Relaxed structures: Pm-3m YMg(110) on Fm-3m CaF2(110)

1 cell of YMg(110) on 1 of CaF2(110), with [001] along [1-10]; the film is strained by +0.9% and +0.9% in the plane and −0.3% along its normal. The learned potential PET-MAD placed the film on the substrate, for up to three pairs of terminations. DFT then relaxed up to 6 Å on each side of the interface, with the rest of the substrate held and the rest of the film rigid, and the same atoms of each slab alone.

The interface (10 Ca, 20 F, 5 Mg and 5 Y atoms), relaxed in r2SCAN+rVV10:
40
Lattice="3.8374 0 0 0 5.4269 0 0 0 44.8" pbc="T T F"
F 0.003 1.426 7.014
F 0.003 4 7.022
Ca 1.921 2.713 7.202
Ca 0.001 0 8.873
F 1.921 1.349 8.976
F 1.921 4.078 8.978
F 0.001 1.355 10.86
Ca 1.919 2.713 10.896
F 0.001 4.071 10.861
Ca 0 0 12.79
F 1.919 1.357 12.79
F 1.919 4.07 12.79
F 0 1.357 14.709
Ca 1.919 2.713 14.709
F 0 4.07 14.709
Ca 0 0 16.627
F 1.919 1.357 16.627
F 1.919 4.07 16.627
F 0 1.357 18.546
Ca 1.919 2.713 18.546
F 0 4.07 18.546
Ca 0 0 20.455
F 1.918 1.355 20.464
F 1.918 4.072 20.464
F 0 1.356 22.371
Ca 1.919 2.713 22.382
F 0 4.07 22.371
Ca 0 -0.001 24.269
F 1.919 1.402 24.335
F 1.919 4.023 24.335
Y 1.919 2.713 26.323
Mg 0.001 5.425 27.434
Mg 0.001 2.706 29.398
Y 1.919 5.419 29.942
Y 1.919 2.704 32.513
Mg 0.001 5.417 32.513
Mg 0.002 2.705 35.139
Y 1.915 5.416 35.208
Y 1.916 2.694 37.711
Mg 3.835 5.41 37.859

The strained slab of Pm-3m YMg(110) alone (5 Mg and 5 Y atoms), relaxed in r2SCAN+rVV10:
10
Lattice="3.8374 0 0 0 5.4269 0 0 0 24" pbc="T T F"
Mg 0.001 5.412 6.566
Y 1.92 2.698 6.798
Y 1.919 5.414 9.244
Mg 0 2.7 9.385
Y 1.919 2.705 11.998
Mg 0.001 5.418 11.998
Mg 0.002 2.706 14.624
Y 1.915 5.417 14.693
Y 1.916 2.696 17.196
Mg 3.835 5.411 17.344
